Relaxed surfaces of ScMnZrS4 (Imma)

Miller indices refer to the conventional cell with roughly a = 7.5 Å, b = 7.5 Å, c = 10.6 Å. A slab's termination, or an adsorbate's site, needn't be the most stable one. Unless it was free, the lattice is the bulk crystal's, which may come from another functional.

A (110) slab (8 Mn, 32 S, 8 Sc and 8 Zr atoms, net moment 0.1 μB), relaxed in r2SCAN with the first 26 atoms held:
56
Lattice="7.4942 0 0 -0.059 14.9884 0 0 0 25.574" pbc="T T F"
S 0.137 0.042 11.406
S 3.723 0.057 11.421
S 0.108 7.536 11.406
S 3.693 7.551 11.421
Sc 1.915 1.922 11.465
S 0.106 3.787 11.509
S 3.692 3.803 11.524
Zr 1.9 5.669 11.465
Sc 1.885 9.416 11.465
S 0.077 11.281 11.509
S 3.663 11.297 11.524
Zr 1.87 13.163 11.465
Mn 5.685 0.081 12.787
Mn 5.656 7.575 12.787
S 1.956 2.059 14.05
S 1.926 9.554 14.05
Zr 0.082 3.844 14.109
Sc 3.829 3.844 14.109
S 1.957 5.645 14.065
Zr 0.053 11.338 14.109
Sc 3.8 11.338 14.109
S 1.927 13.139 14.065
S 5.701 2.043 14.153
S 5.703 5.629 14.168
S 5.672 9.537 14.153
S 5.673 13.123 14.168
S 5.676 1.782 8.591
S 5.706 5.754 8.63
S 5.622 9.229 8.616
S 5.55 13.305 8.63
S 1.895 1.792 8.801
S 1.933 5.773 8.767
S 1.843 13.325 8.829
S 1.94 9.204 8.86
Zr 3.777 0.012 9.013
Zr 3.81 7.521 9.012
Sc 0.005 7.565 8.96
Sc 7.413 14.982 8.955
Mn 0.767 3.817 9.194
Mn 5.45 3.751 9.947
Mn 5.606 11.269 9.956
Mn 1.986 0.115 15.608
Mn 2.002 7.775 15.639
Mn 1.916 4.94 16.344
Zr 5.699 1.906 16.567
Sc 5.7 5.824 16.606
Zr 5.762 9.541 16.559
Sc 5.687 13.221 16.627
S 3.992 11.303 16.709
S -0.034 11.376 16.736
S 7.414 3.839 16.814
S 3.967 3.866 16.778
S 7.442 0.141 16.929
S -0.009 7.574 16.95
S 4.006 0.106 16.959
S 3.981 7.605 16.983

A (110) slab (8 Mn, 32 S, 8 Sc and 8 Zr atoms), relaxed in r2SCAN with the first 28 atoms held:
56
Lattice="7.4942 0 0 -0.059 14.9884 0 0 0 24.3115" pbc="T T F"
S 1.762 1.865 10.144
S 1.733 9.359 10.144
S 5.508 1.849 10.247
Sc 3.636 3.65 10.203
Zr 7.383 3.65 10.203
S 1.763 5.451 10.159
S 5.478 9.343 10.247
Sc 3.606 11.144 10.203
Zr 7.353 11.144 10.203
S 1.734 12.945 10.159
S 5.509 5.435 10.262
S 5.479 12.929 10.262
Mn 1.779 7.413 11.524
Mn 1.75 14.908 11.524
Zr 5.565 1.825 12.846
S 3.773 3.692 12.787
S 7.359 3.707 12.802
Sc 5.55 5.572 12.846
Zr 5.535 9.319 12.846
S 3.743 11.186 12.787
S 7.329 11.201 12.802
Sc 5.521 13.066 12.846
S 3.742 7.437 12.89
S 7.328 7.452 12.905
S 3.712 14.931 12.89
S 7.298 14.947 12.905
Mn 1.827 3.731 14.168
Mn 1.797 11.225 14.168
S 3.424 7.377 7.335
S 3.395 14.871 7.335
S 0.007 7.365 7.379
S -0.022 14.859 7.379
S -0.006 3.64 7.622
S 3.45 3.666 7.625
S -0.035 11.134 7.622
S 3.421 11.16 7.625
Sc 1.748 1.75 7.677
Zr 1.725 5.513 7.735
Sc 1.719 9.244 7.677
Zr 1.695 13.007 7.735
Mn 5.448 7.369 8.649
Mn 5.419 14.863 8.649
Mn 6.541 3.675 15.081
Mn 6.511 11.169 15.081
Sc -0.009 7.452 15.34
Zr 3.598 7.465 15.29
Sc -0.038 14.947 15.34
Zr 3.569 14.959 15.29
S 5.527 5.731 15.522
S 5.497 13.225 15.522
S 1.8 1.736 15.614
S 5.538 1.658 15.585
S 1.781 5.689 15.646
S 1.771 9.23 15.614
S 5.509 9.153 15.585
S 1.752 13.183 15.646

A (001) slab (8 Mn, 32 S, 8 Sc and 8 Zr atoms), relaxed in r2SCAN with the first 28 atoms held:
56
Lattice="7.5759 0 0 0 14.7636 0 0 0 24.3604" pbc="T T F"
S 5.682 1.928 10.145
S 5.682 5.454 10.145
S 5.682 9.31 10.145
S 5.682 12.836 10.145
Sc 0 3.691 10.212
Sc 3.788 3.691 10.212
Sc 0 11.073 10.212
Sc 3.788 11.073 10.212
S 1.894 1.928 10.28
S 1.894 5.454 10.28
S 1.894 9.31 10.28
S 1.894 12.836 10.28
Mn 5.682 0 11.551
Mn 5.682 7.382 11.551
S 0.063 3.691 12.81
S 3.725 3.691 12.81
S 0.063 11.073 12.81
S 3.725 11.073 12.81
S 0.063 0 12.924
S 3.725 0 12.924
Zr 1.894 1.845 12.867
Zr 1.894 5.536 12.867
S 0.063 7.382 12.924
S 3.725 7.382 12.924
Zr 1.894 9.227 12.867
Zr 1.894 12.918 12.867
Mn 5.682 3.691 14.183
Mn 5.682 11.073 14.183
S 3.945 7.376 7.349
S 7.418 7.376 7.349
S 3.945 14.758 7.349
S 7.418 14.758 7.349
S 3.939 3.683 7.57
S 7.424 3.683 7.57
S 3.939 11.065 7.57
S 7.424 11.065 7.57
Zr 5.682 1.845 7.723
Zr 5.682 5.526 7.726
Zr 5.682 9.226 7.723
Zr 5.682 12.908 7.726
Mn 1.894 7.375 8.717
Mn 1.894 14.757 8.717
Mn 1.894 3.696 14.913
Mn 1.894 11.078 14.914
Sc 3.946 -0.001 15.368
Sc 7.418 -0.001 15.368
Sc 3.946 7.381 15.368
Sc 7.418 7.381 15.368
S 1.894 1.561 15.564
S 1.894 5.825 15.58
S 1.894 8.943 15.564
S 1.894 13.208 15.581
S 5.682 1.764 15.655
S 5.682 5.618 15.652
S 5.682 9.145 15.655
S 5.682 13 15.652

A (011) slab (8 Mn, 32 S, 8 Sc and 8 Zr atoms), relaxed in r2SCAN with the first 22 atoms held:
56
Lattice="7.4942 0 0 -0.2231 12.849 0 0 0 26.5702" pbc="T T F"
S 5.593 5.317 12.041
S 1.734 11.742 12.041
S 0.108 2.155 12.086
S 3.693 2.151 12.107
S 1.844 5.223 12.086
S 3.743 8.579 12.086
S 7.329 8.575 12.107
S 5.479 11.647 12.086
Mn 5.656 1.04 12.903
Mn 1.797 7.465 12.903
Sc 1.885 3.174 13.667
Sc 5.521 9.599 13.667
Mn 5.609 5.308 14.432
Mn 1.75 11.733 14.432
S 1.926 1.125 15.248
S 0.077 4.197 15.227
S 3.663 4.194 15.248
S 5.562 7.55 15.248
S 3.712 10.622 15.227
S 7.298 10.618 15.248
S 5.672 1.031 15.294
S 1.813 7.456 15.294
Sc 5.252 5.547 8.086
Sc 1.393 11.972 8.086
S 5.554 3.318 8.908
S 7.32 6.398 8.936
S 1.695 9.742 8.908
S 3.461 12.823 8.936
S 1.823 3.213 9.133
S 5.458 9.638 9.133
S 7.261 0.122 9.265
S 3.402 6.547 9.265
Mn 5.198 1.333 10.083
Mn 1.34 7.757 10.083
Zr 1.887 1.033 10.54
Sc -0.017 4.256 10.524
Zr 3.718 4.269 10.539
Zr 5.523 7.457 10.54
Zr -0.141 10.693 10.539
Sc 3.619 10.681 10.524
Sc 3.793 2.095 16.824
Sc -0.065 8.52 16.824
Zr -0.002 2.107 16.868
Zr 1.823 5.344 16.87
Zr 3.634 8.531 16.868
Zr 5.459 11.769 16.87
Mn 5.606 5.309 17.709
Mn 1.747 11.733 17.709
S 3.936 0.008 18.245
S 5.659 3.047 18.243
S 1.904 3.165 18.158
S 0.078 6.433 18.245
S 1.8 9.471 18.243
S 5.54 9.589 18.158
S 7.488 0.003 18.256
S 3.63 6.427 18.256

A (013) slab (16 Mn, 64 S, 16 Sc and 16 Zr atoms), relaxed in r2SCAN with the first 48 atoms held:
112
Lattice="13.0748 0 0 4.1677 14.1632 0 0 0 29.0658" pbc="T T F"
Mn 8.635 5.154 11.945
Mn 10.719 12.235 11.945
S 5.381 2.264 12.257
S 7.465 9.346 12.257
S 11.899 2.184 12.397
S 6.376 5.819 12.361
S 12.987 5.883 12.397
S 13.983 9.265 12.397
S 8.46 12.9 12.361
S 15.071 12.965 12.397
Sc 0 0 13.137
Sc 2.084 7.082 13.137
S 2.171 1.199 13.878
S 8.783 1.263 13.914
S 3.26 4.898 13.878
S 4.255 8.28 13.878
S 10.866 8.345 13.914
S 5.344 11.98 13.878
S 9.778 4.818 14.018
S 11.862 11.899 14.018
Mn 6.524 1.928 14.33
Mn 8.608 9.009 14.33
Zr 10.872 2.572 14.741
Sc 5.376 6.113 14.741
Zr 11.913 6.113 14.741
Zr 12.955 9.654 14.741
Sc 7.46 13.194 14.741
Zr 13.997 13.194 14.741
Mn 2.144 3.216 15.152
Mn 4.228 10.298 15.152
S 11.965 0.327 15.464
S 14.049 7.408 15.464
S 5.409 0.246 15.604
S 6.497 3.945 15.604
S 12.96 3.881 15.568
S 7.492 7.328 15.604
S 8.581 11.027 15.604
S 15.044 10.963 15.568
Sc 8.668 5.144 16.344
Sc 10.752 12.226 16.344
S 9.844 2.961 17.085
S 10.839 6.343 17.085
S 4.376 6.407 17.121
S 11.928 10.042 17.085
S 12.923 13.424 17.085
S 6.46 13.489 17.121
S 3.288 2.88 17.225
S 5.371 9.962 17.225
S 8.912 5.048 7.385
S 10.996 12.129 7.385
S 7.697 1.509 7.612
S 9.781 8.591 7.612
Zr 9.63 2.89 8.535
Zr 11.714 9.971 8.535
Zr 10.701 6.452 8.605
Zr 12.785 13.533 8.605
Sc 3.359 2.626 8.839
Sc 5.442 9.707 8.839
S 11.865 4.163 8.855
S 13.949 11.245 8.855
S 5.266 4.095 9.049
S 7.35 11.177 9.049
S 10.727 0.643 9.12
S 12.811 7.724 9.12
S 4.407 0.443 9.206
Mn 7.385 5.153 9.208
S 6.491 7.525 9.206
Mn 9.469 12.235 9.208
Sc 6.402 1.926 9.866
Sc 8.486 9.008 9.866
S 8.527 3.203 10.696
S 10.611 10.285 10.696
S 2.08 3.215 10.816
S 3.21 6.742 10.84
S 9.724 6.886 10.804
S 4.164 10.297 10.816
S 5.294 13.823 10.84
S 11.808 13.967 10.804
Mn 12.863 3.902 11.014
Mn 14.946 10.984 11.014
Zr 3.229 0.966 11.496
Zr 4.253 4.5 11.466
Zr 5.313 8.048 11.496
Zr 6.337 11.582 11.466
Sc 9.844 0.989 11.551
Sc 11.928 8.071 11.551
Mn 7.986 1.495 17.229
Mn 10.07 8.577 17.229
Mn 14.92 6.942 17.587
Mn 17.003 14.024 17.587
Sc 12.092 4.019 17.863
Sc 14.176 11.101 17.863
Zr 4.377 0.615 18.09
Zr 6.461 7.697 18.09
Zr 5.434 4.205 18.153
Zr 7.518 11.286 18.153
S 7.554 5.477 18.643
S 9.638 12.559 18.643
S 13.103 1.874 18.911
S 6.421 1.998 18.856
S 15.186 8.956 18.911
S 8.504 9.08 18.856
S 13.864 5.318 18.981
S 15.948 12.4 18.981
Sc 2.178 3.224 19.397
Sc 4.261 10.306 19.397
Mn 3.793 6.901 19.534
Mn 5.877 13.982 19.534
S 4.129 4.635 20.217
S 6.212 11.717 20.217
S 3.359 1.197 20.324
S 5.443 8.279 20.324
